Relaxed crystal structures

Ag3HfTe4 (P-43m), relaxed in r2SCAN:
{"group": "P-43m", "cell": {"a": 6.441}, "sites": [["Ag", "3c", 0, 0.5, 0.5], ["Hf", "1b", 0.5, 0.5, 0.5], ["Te", "4e", 0.2512, 0.2512, 0.2512]]}

Ag3TaTe4 (P-43m), relaxed in r2SCAN:
{"group": "P-43m", "cell": {"a": 6.447}, "sites": [["Ag", "3c", 0, 0.5, 0.5], ["Ta", "1b", 0.5, 0.5, 0.5], ["Te", "4e", 0.2592, 0.2592, 0.2592]]}

Ag2O3 (Fdd2), relaxed in r2SCANh:
{"group": "Fdd2", "cell": {"a": 10.45, "b": 12.822, "c": 3.708}, "sites": [["Ag", "16b", 0.1174, 0.2037, 0], ["O", "8a", 0, 0, 0.081], ["O", "16b", 0.018, 0.3322, 0.1242]]}

Ag2SnTe3 (Cc), relaxed in r2SCAN:
{"group": "Cc", "cell": {"a": 7.844, "b": 13.752, "c": 7.876, "beta": 108.55}, "sites": [["Ag", "4a", 0.375, 0.2435, 0.625], ["Ag", "4a", 0.4044, 0.4132, 0.1428], ["Sn", "4a", 0.3684, 0.0856, 0.1139], ["Te", "4a", 0.0159, 0.418, -0.002], ["Te", "4a", -0.0013, 0.0854, 0.0128], ["Te", "4a", 0.5029, 0.248, -0.0037]]}
